Relaxed surfaces of HfGeNi (F-43m)

Miller indices refer to the conventional cell with roughly a = 5.8 Å. A slab's termination, or an adsorbate's site, needn't be the most stable one. Unless it was free, the lattice is the bulk crystal's, which may come from another functional.

A (111) slab (5 Ge, 5 Hf and 5 Ni atoms), relaxed in r2SCAN with the first 7 atoms held:
15
Lattice="4.1144 0 0 -2.0572 3.5631 0 0 0 30.1171" pbc="T T F"
Ni 0 0 11.699
Hf 0 2.375 12.539
Ge 0 0 14.219
Ni 0 2.375 15.059
Hf 2.057 1.188 15.898
Ge 0 2.375 17.578
Ni 2.057 1.188 18.418
Ge 0 2.375 7.784
Ni 2.057 1.188 8.325
Hf 0 0 9.163
Ge 2.057 1.188 10.876
Hf 0 0 19.264
Ge 2.057 1.188 20.938
Ni 0 0 21.818
Hf 0 2.375 22.568

A (100) slab (10 Ge, 10 Hf and 10 Ni atoms), relaxed in r2SCAN:
30
Lattice="5.8186 0 0 0 5.8186 0 0 0 29.5465" pbc="T T F"
Ni 1.455 4.364 7.746
Ge 0.009 2.918 8.908
Ge 2.9 5.81 8.908
Hf 5.722 0.097 8.99
Hf 3.006 2.813 8.99
Ni 1.455 1.455 10.435
Ni 4.364 4.364 10.435
Ge 5.815 0.004 11.865
Hf 0.002 2.912 11.865
Ge 2.913 2.906 11.865
Hf 2.907 5.816 11.865
Ni 4.364 1.455 13.313
Ni 1.455 4.364 13.317
Hf 0 0 14.773
Ge 2.911 0 14.773
Hf 2.909 2.909 14.773
Ge 5.817 2.909 14.773
Ni 1.455 1.455 16.23
Ni 4.364 4.364 16.233
Hf 2.907 0.003 17.681
Hf 0.002 2.906 17.681
Ge 2.913 2.913 17.682
Ge 5.815 5.815 17.682
Ni 4.364 1.455 19.112
Ni 1.455 4.364 19.111
Ge 2.9 0.009 20.638
Ge 0.009 2.9 20.638
Hf 3.006 3.006 20.557
Hf 5.722 5.722 20.557
Ni 1.455 1.455 21.801

A (110) slab (8 Ge, 8 Hf and 8 Ni atoms), relaxed in r2SCAN:
24
Lattice="4.1144 0 0 0 5.8186 0 0 0 29.4003" pbc="T T F"
Ge 0 2.785 7.548
Hf 0 5.743 7.501
Ni 2.057 1.418 7.592
Ge 2.057 0.01 9.542
Hf 2.057 2.933 9.557
Ni 0 4.419 9.554
Hf 0 0.031 11.611
Ni 2.057 1.472 11.616
Ge 0 2.934 11.621
Ge 2.057 0.023 13.672
Hf 2.057 2.933 13.673
Ni 0 4.391 13.672
Hf 0 0.024 15.727
Ni 2.057 1.482 15.729
Ge 0 2.932 15.728
Ge 2.057 0.025 17.779
Hf 2.057 2.94 17.79
Ni 0 4.381 17.784
Hf 0 0.024 19.843
Ni 2.057 1.51 19.846
Ge 0 2.92 19.858
Ni 0 4.327 21.808
Hf 2.057 2.834 21.899
Ge 2.057 5.695 21.853

A (331) slab (10 Ge, 10 Hf and 10 Ni atoms), relaxed in r2SCAN with the first 12 atoms held:
30
Lattice="4.1144 0 0 2.0572 8.9671 0 0 0 27.6813" pbc="T T F"
Ge 4.114 3.776 11.505
Ni 2.057 2.36 11.838
Hf 4.114 0.944 12.172
Ge 2.057 7.079 12.84
Ni 4.114 5.663 13.173
Hf 2.057 4.248 13.507
Ge 2.057 1.416 14.174
Ni 0 0 14.508
Hf 4.114 7.551 14.842
Ge 4.114 4.72 15.509
Ni 2.057 3.304 15.843
Hf 4.114 1.888 16.177
Ge 4.114 2.531 7.776
Ni 2.057 1.326 7.979
Hf 2.057 8.77 8.212
Ge 2.057 6.052 8.871
Ni 4.114 4.71 9.098
Hf 2.057 3.323 9.478
Ge 2.057 0.435 10.188
Ni 2.057 8.021 10.52
Hf 4.114 6.583 10.817
Ge 2.057 8.041 16.87
Ni 4.114 6.65 17.18
Hf 2.057 5.205 17.488
Ge 2.057 2.305 18.172
Ni 4.114 0.911 18.547
Hf 4.114 8.419 18.923
Ge 4.114 5.547 19.489
Ni 2.057 4.184 19.734
Hf 4.114 2.813 20.09
